Relaxed point defects in InN (P63mc)

Each is one defect in a periodic cell, named by the atoms that it adds and removes. Nearby atoms may have rearranged, and its site needn't be the most stable one. Unless it was free, the lattice is the bulk crystal's, which may come from another functional.

One interstitial H atom (HIn16N16), relaxed in r2SCAN with the lattice free:
33
Lattice="0 -0.0023 -11.607 0 -6.1699 17.4092 -7.1296 0.0012 5.8035" pbc="T T T"
In -1.781 -1.059 -5.811
N -1.775 -1.073 -3.634
N -5.311 -0.997 -3.634
N -3.566 -2.059 -0.729
In -5.346 -1.058 -0.007
In -1.804 -1.014 -0.009
N -5.352 -1.072 2.17
N -1.816 -0.996 2.169
In -3.564 -2.069 2.897
In -7.129 -1.986 2.989
N -1.828 -5.169 4.993
N -3.562 -2.058 5.075
N -7.129 -2.041 5.161
In -7.129 -4.111 5.843
In -3.54 -4.1 5.794
In -5.323 -1.013 5.795
N -3.525 -4.106 7.969
N -7.129 -4.106 8.087
In -5.278 -5.184 8.583
In -7.129 -1.963 8.594
In -3.563 -2.068 8.7
In -1.841 -5.171 8.799
N -5.3 -5.168 10.796
N -7.129 -2.006 10.805
In -7.129 -4.118 10.907
N -1.789 -5.146 10.97
In -3.588 -4.099 11.597
H -7.129 -4.111 13.104
N -3.603 -4.105 13.772
N -7.129 -4.114 14.124
In -1.85 -5.182 14.387
In -5.286 -5.17 14.603
N -5.339 -5.145 16.773

One interstitial Na atom (In36N36Na), relaxed in r2SCAN with the lattice free:
73
Lattice="5.3441 9.2562 0 5.3441 -9.2562 0 0 0 -11.4761" pbc="T T T"
N 3.649 2.105 -9.383
N 7.042 2.105 -9.383
N 5.346 5.043 -9.383
N 5.346 -7.24 -9.276
N 3.564 -4.115 -9.311
N 7.127 -4.115 -9.311
N 1.749 -1.01 -9.276
N 5.346 -1.03 -9.311
N 8.943 -1.01 -9.276
In 1.933 1.114 -8.732
In 8.758 1.114 -8.732
In 5.346 7.024 -8.732
In 5.346 -5.152 -8.623
In 3.557 -2.054 -8.623
In 7.134 -2.054 -8.623
In 5.346 1.016 -8.617
In 3.555 4.118 -8.617
In 7.137 4.118 -8.617
Na 0.002 -0.001 -7.49
N 1.77 1.02 -6.479
N 8.922 1.02 -6.479
N 5.346 7.214 -6.479
N 5.346 -5.124 -6.449
N 3.581 -2.068 -6.449
N 7.11 -2.068 -6.449
N 5.346 1.028 -6.446
N 3.565 4.112 -6.446
N 7.126 4.112 -6.446
In 3.554 2.05 -5.756
In 7.137 2.05 -5.756
In 5.346 5.153 -5.756
In 5.346 -7.126 -5.689
In 3.566 -4.114 -5.75
In 7.125 -4.114 -5.75
In 1.847 -1.067 -5.689
In 8.844 -1.067 -5.689
In 5.346 -1.031 -5.75
N 3.572 -4.11 -3.577
N 7.119 -4.11 -3.577
N 5.346 -1.039 -3.577
N 3.556 2.051 -3.584
N 7.135 2.051 -3.584
N 5.346 5.15 -3.584
N 5.346 -7.195 -3.54
N 1.788 -1.032 -3.54
N 8.903 -1.032 -3.54
In 5.346 -5.131 -2.859
In 3.575 -2.064 -2.859
In 7.116 -2.064 -2.859
In 1.785 1.029 -2.863
In 5.346 1.021 -2.916
In 8.906 1.029 -2.863
In 3.559 4.116 -2.916
In 7.133 4.116 -2.916
In 5.346 7.196 -2.863
N 5.346 -5.145 -0.686
N 3.563 -2.057 -0.686
N 7.128 -2.057 -0.686
N 1.784 1.028 -0.684
N 5.346 1.014 -0.744
N 8.907 1.028 -0.684
N 3.552 4.12 -0.744
N 7.139 4.12 -0.744
N 5.346 7.197 -0.684
In 3.587 2.069 -0.082
In 7.104 2.069 -0.082
In 5.346 5.115 -0.082
In 5.346 -7.2 0
In 3.562 -4.116 -0.013
In 7.129 -4.116 -0.013
In 1.783 -1.03 0
In 5.346 -1.027 -0.013
In 8.908 -1.03 0

One interstitial He atom (HeIn36N36), relaxed in r2SCAN with the lattice free:
73
Lattice="5.3289 9.2299 0 5.3289 -9.2299 0 0 0 -11.4411" pbc="T T T"
N 5.334 -7.18 -9.267
N 3.529 -4.094 -9.294
N 7.105 -4.113 -9.267
N 1.776 -1.056 -9.294
N 5.328 -1.03 -9.276
N 8.881 -1.03 -9.276
N 3.546 2.05 -9.267
N 7.105 2.047 -9.276
N 5.351 5.136 -9.294
In 5.286 -5.108 -8.608
In 3.554 -2.055 -8.584
In 7.105 -2.059 -8.59
In 1.776 0.972 -8.608
In 5.326 1.022 -8.59
In 8.884 1.022 -8.59
In 3.594 4.122 -8.608
In 7.105 4.095 -8.584
In 5.326 7.175 -8.584
He 1.776 3.072 -7.522
N 5.307 -5.12 -6.415
N 3.551 -2.056 -6.414
N 7.105 -2.053 -6.417
N 1.776 0.997 -6.415
N 5.331 1.019 -6.417
N 8.878 1.019 -6.417
N 3.573 4.11 -6.415
N 7.105 4.099 -6.414
N 5.329 7.174 -6.414
In 5.323 -7.187 -5.727
In 3.548 -4.104 -5.717
In 7.105 -4.1 -5.727
In 1.776 -1.035 -5.717
In 5.328 -1.03 -5.729
In 8.881 -1.03 -5.729
In 3.558 2.043 -5.727
In 7.105 2.047 -5.729
In 5.332 5.125 -5.717
N 5.328 -7.183 -3.555
N 7.105 -4.107 -3.555
N 5.33 -1.029 -3.557
N 8.879 -1.029 -3.557
N 3.552 2.046 -3.556
N 7.105 2.045 -3.557
N 3.551 -4.106 -3.546
N 1.776 -1.031 -3.546
N 5.329 5.124 -3.546
In 5.33 -5.133 -2.866
In 3.555 -2.054 -2.869
In 7.105 -2.056 -2.866
In 1.776 1.022 -2.866
In 5.328 1.021 -2.866
In 8.881 1.021 -2.866
In 3.551 4.097 -2.866
In 7.105 4.095 -2.869
In 5.326 7.176 -2.869
N 5.329 -5.133 -0.692
N 3.556 -2.054 -0.699
N 7.105 -2.056 -0.694
N 1.776 1.022 -0.692
N 5.328 1.021 -0.694
N 8.882 1.021 -0.694
N 3.551 4.097 -0.692
N 7.105 4.093 -0.699
N 5.325 7.176 -0.699
In 5.328 -7.184 0.001
In 3.548 -4.105 -0.023
In 7.105 -4.106 0.001
In 1.776 -1.035 -0.023
In 5.329 -1.03 -0.007
In 8.88 -1.03 -0.007
In 3.552 2.046 0.001
In 7.105 2.045 -0.007
In 5.332 5.125 -0.023

One interstitial Ni atom (In36N36Ni, net moment 0.2 μB), relaxed in r2SCAN with the lattice free:
73
Lattice="-5.3104 -9.2806 0.002 -10.6208 0 0 0 0.0023 -11.5171" pbc="T T T"
N -12.384 -7.206 -9.381
N -8.855 -7.206 -9.381
N -5.309 -7.16 -9.445
N -10.619 -4.119 -9.366
N -8.85 -1.033 -9.4
N -5.309 -1.018 -9.364
N -1.768 -1.033 -9.4
N -7.086 -4.102 -9.347
N -3.531 -4.102 -9.347
In -14.17 -8.24 -8.749
In -10.619 -8.246 -8.672
In -7.069 -8.24 -8.749
In -12.389 -5.156 -8.67
In -8.85 -5.156 -8.67
In -5.309 -5.144 -8.683
In -10.619 -2.058 -8.669
In -7.087 -2.044 -8.67
In -3.531 -2.044 -8.67
Ni -5.309 -8.802 -6.798
N -14.126 -8.304 -6.529
N -10.619 -8.255 -6.493
N -7.113 -8.304 -6.529
N -12.412 -5.193 -6.49
N -8.827 -5.193 -6.49
N -5.309 -5.013 -6.501
N -10.619 -2.169 -6.486
N -7.078 -2.049 -6.493
N -3.54 -2.049 -6.493
In -12.393 -7.238 -5.796
In -8.845 -7.238 -5.796
In -10.619 -4.2 -5.786
In -7.115 -4.071 -5.784
In -3.503 -4.071 -5.784
In -5.309 -1.023 -5.79
In -8.845 -1.099 -5.733
In -1.773 -1.099 -5.733
In -5.309 -6.873 -5.548
N -12.398 -7.219 -3.62
N -8.841 -7.219 -3.62
N -10.619 -4.145 -3.609
N -7.087 -4.104 -3.607
N -3.53 -4.104 -3.607
N -8.854 -1.035 -3.574
N -5.309 -1.024 -3.612
N -1.764 -1.035 -3.574
N -5.309 -7.138 -3.457
In -14.15 -8.259 -2.895
In -10.619 -8.251 -2.916
In -7.088 -8.259 -2.895
In -12.395 -5.165 -2.904
In -8.843 -5.165 -2.904
In -10.619 -2.095 -2.9
In -7.073 -2.055 -2.889
In -3.545 -2.055 -2.889
In -5.309 -5.059 -2.827
N -14.155 -8.254 -0.729
N -10.619 -8.251 -0.742
N -7.083 -8.254 -0.729
N -12.394 -5.157 -0.73
N -8.844 -5.158 -0.73
N -5.309 -5.11 -0.686
N -10.619 -2.082 -0.734
N -7.073 -2.061 -0.723
N -3.544 -2.061 -0.723
In -5.309 -7.189 -0.083
In -12.385 -7.211 -0.038
In -8.854 -7.211 -0.038
In -10.619 -4.129 -0.024
In -7.094 -4.104 -0.001
In -3.524 -4.104 -0.001
In -8.855 -1.033 -0.047
In -5.309 -1.019 -0.023
In -1.763 -1.034 -0.047

One interstitial Mg atom (In36MgN36), relaxed in r2SCAN with the lattice free:
73
Lattice="5.3425 9.2535 0 5.3425 -9.2535 0 0 0 -11.5232" pbc="T T T"
Mg 0.002 -0.001 -10.174
N 5.344 -7.321 -9.402
N 1.676 -0.968 -9.402
N 9.012 -0.968 -9.402
N 3.561 -4.115 -9.349
N 7.127 -4.115 -9.349
N 5.344 -1.027 -9.349
N 3.592 2.072 -9.349
N 7.096 2.072 -9.349
N 5.344 5.106 -9.349
In 5.344 -5.173 -8.672
In 3.536 -2.042 -8.672
In 7.152 -2.042 -8.672
In 5.344 1.029 -8.631
In 3.565 4.11 -8.631
In 7.123 4.11 -8.631
In 1.904 1.097 -8.511
In 8.784 1.097 -8.511
In 5.344 7.055 -8.511
N 5.344 -5.162 -6.499
N 3.546 -2.047 -6.499
N 7.142 -2.047 -6.499
N 5.344 1.038 -6.459
N 3.573 4.106 -6.459
N 7.115 4.106 -6.459
N 1.793 1.033 -6.385
N 8.895 1.033 -6.385
N 5.344 7.183 -6.385
In 3.561 -4.115 -5.81
In 7.127 -4.115 -5.81
In 5.344 -1.027 -5.81
In 5.344 -7.188 -5.723
In 1.791 -1.034 -5.723
In 8.897 -1.034 -5.723
In 3.586 2.068 -5.712
In 7.102 2.068 -5.712
In 5.344 5.114 -5.712
N 3.552 -4.12 -3.633
N 7.136 -4.12 -3.633
N 5.344 -1.016 -3.633
N 5.344 -7.193 -3.545
N 1.787 -1.032 -3.545
N 8.901 -1.032 -3.545
N 3.566 2.057 -3.544
N 7.122 2.057 -3.544
N 5.344 5.137 -3.544
In 5.344 -5.106 -2.953
In 3.594 -2.075 -2.953
In 7.094 -2.075 -2.953
In 1.785 1.029 -2.875
In 5.344 1.018 -2.873
In 8.903 1.029 -2.875
In 3.556 4.116 -2.873
In 7.132 4.116 -2.873
In 5.344 7.193 -2.875
N 5.344 -5.045 -0.769
N 3.647 -2.106 -0.769
N 7.041 -2.106 -0.769
N 1.746 1.006 -0.66
N 5.344 1.027 -0.694
N 8.942 1.006 -0.66
N 3.564 4.111 -0.694
N 7.124 4.111 -0.694
N 5.344 7.239 -0.66
In 5.344 -7.033 -0.159
In 1.926 -1.112 -0.159
In 8.762 -1.112 -0.159
In 3.551 -4.121 -0.001
In 7.137 -4.121 -0.001
In 5.344 -1.016 -0.001
In 3.559 2.053 -0.002
In 7.129 2.053 -0.002
In 5.344 5.145 -0.002

One interstitial O atom (In36N36O), relaxed in r2SCAN with the lattice free:
73
Lattice="-5.3209 -9.2474 -0.0059 -10.6417 0 0 0 -0.0073 -11.5221" pbc="T T T"
O -5.325 -6.518 -10.073
N -12.427 -7.198 -9.364
N -8.866 -7.198 -9.364
N -10.646 -4.118 -9.358
N -7.109 -4.084 -9.35
N -3.542 -4.084 -9.35
N -8.875 -1.036 -9.369
N -5.325 -1.019 -9.358
N -1.776 -1.036 -9.369
N -5.325 -7.269 -8.789
In -10.646 -8.218 -8.668
In -12.425 -5.142 -8.667
In -8.867 -5.142 -8.667
In -10.646 -2.064 -8.662
In -7.103 -2.043 -8.665
In -3.548 -2.043 -8.665
In -14.112 -8.284 -8.572
In -7.181 -8.284 -8.572
In -5.325 -4.983 -8.547
N -10.646 -8.224 -6.492
N -12.415 -5.144 -6.491
N -8.878 -5.144 -6.491
N -10.646 -2.069 -6.484
N -7.096 -2.045 -6.49
N -3.555 -2.045 -6.49
N -14.164 -8.249 -6.397
N -7.129 -8.249 -6.397
N -5.325 -5.092 -6.383
In -12.398 -7.184 -5.768
In -8.894 -7.184 -5.768
In -5.325 -7.188 -5.825
In -10.646 -4.118 -5.776
In -7.135 -4.083 -5.776
In -3.516 -4.083 -5.776
In -8.873 -1.058 -5.758
In -1.777 -1.058 -5.758
In -5.325 -1.024 -5.772
N -12.395 -7.18 -3.6
N -8.897 -7.18 -3.6
N -5.325 -7.193 -3.602
N -10.646 -4.118 -3.595
N -7.139 -4.086 -3.618
N -3.512 -4.086 -3.618
N -8.873 -1.061 -3.593
N -1.778 -1.061 -3.593
N -5.325 -1.028 -3.59
In -14.161 -8.246 -2.989
In -7.132 -8.246 -2.989
In -5.325 -5.085 -3.037
In -10.646 -8.226 -2.879
In -12.417 -5.138 -2.881
In -8.875 -5.138 -2.881
In -10.646 -2.073 -2.883
In -7.095 -2.06 -2.872
In -3.556 -2.06 -2.872
N -5.325 -5.06 -0.89
N -14.155 -8.259 -0.801
N -7.137 -8.259 -0.801
N -10.646 -8.221 -0.704
N -12.429 -5.144 -0.703
N -8.864 -5.144 -0.703
N -10.646 -2.068 -0.708
N -7.097 -2.068 -0.7
N -3.554 -2.068 -0.7
In -5.325 -7.176 -0.5
In -12.435 -7.2 -0.021
In -8.857 -7.2 -0.021
In -10.646 -4.12 -0.009
In -7.069 -4.136 -0.012
In -3.582 -4.136 -0.012
In -8.873 -1.034 -0.023
In -5.325 -1.03 -0.012
In -1.778 -1.034 -0.023

One interstitial Fe atom (FeIn36N36, net moment 3.2 μB), relaxed in r2SCAN with the lattice free:
73
Lattice="-5.3258 -9.2584 -0.0009 -10.6515 0 0 0 -0.0011 -11.562" pbc="T T T"
In -7.116 -4.1 -11.558
In -3.533 -4.1 -11.558
N -5.324 -7.162 -9.487
N -12.405 -7.179 -9.428
N -8.895 -7.179 -9.428
N -10.65 -4.106 -9.407
N -7.102 -4.104 -9.384
N -3.547 -4.104 -9.384
N -8.869 -1.043 -9.45
N -5.324 -1.017 -9.401
N -1.78 -1.043 -9.45
In -14.183 -8.222 -8.847
In -7.117 -8.222 -8.847
In -10.65 -8.228 -8.707
In -12.423 -5.134 -8.705
In -8.877 -5.134 -8.705
In -5.324 -5.146 -8.719
In -10.65 -2.05 -8.731
In -7.102 -2.046 -8.71
In -3.547 -2.046 -8.71
Fe -5.324 -8.862 -6.819
N -14.163 -8.339 -6.598
N -7.137 -8.339 -6.598
N -10.65 -8.232 -6.525
N -12.432 -5.152 -6.521
N -8.868 -5.152 -6.521
N -5.324 -5.06 -6.524
N -7.068 -2.073 -6.528
N -3.581 -2.073 -6.528
N -10.65 -2.011 -6.519
In -12.427 -7.209 -5.835
In -8.873 -7.209 -5.835
In -10.65 -4.12 -5.824
In -7.119 -4.09 -5.801
In -3.53 -4.09 -5.801
In -5.324 -1.021 -5.806
In -8.78 -1.135 -5.696
In -1.869 -1.135 -5.696
In -5.324 -6.881 -5.5
N -12.437 -7.198 -3.656
N -8.863 -7.198 -3.656
N -10.65 -4.114 -3.646
N -7.102 -4.1 -3.624
N -3.546 -4.1 -3.624
N -8.863 -1.033 -3.56
N -5.324 -1.022 -3.629
N -1.786 -1.033 -3.56
N -5.324 -7.129 -3.421
In -14.175 -8.232 -2.882
In -10.65 -8.223 -2.941
In -7.125 -8.232 -2.882
In -12.426 -5.142 -2.927
In -8.874 -5.142 -2.927
In -10.65 -2.078 -2.901
In -7.077 -2.058 -2.879
In -3.571 -2.058 -2.879
In -5.324 -5.039 -2.818
N -10.65 -8.227 -0.761
N -14.188 -8.228 -0.718
N -7.112 -8.228 -0.718
N -12.427 -5.134 -0.747
N -8.872 -5.134 -0.747
N -5.324 -5.094 -0.68
N -10.65 -2.067 -0.739
N -7.086 -2.057 -0.718
N -3.562 -2.057 -0.718
In -5.324 -7.173 -0.089
In -8.874 -1.037 -0.055
In -1.774 -1.037 -0.055
In -12.409 -7.184 -0.048
In -8.891 -7.184 -0.048
In -10.65 -4.115 -0.03
In -5.324 -1.011 -0.018
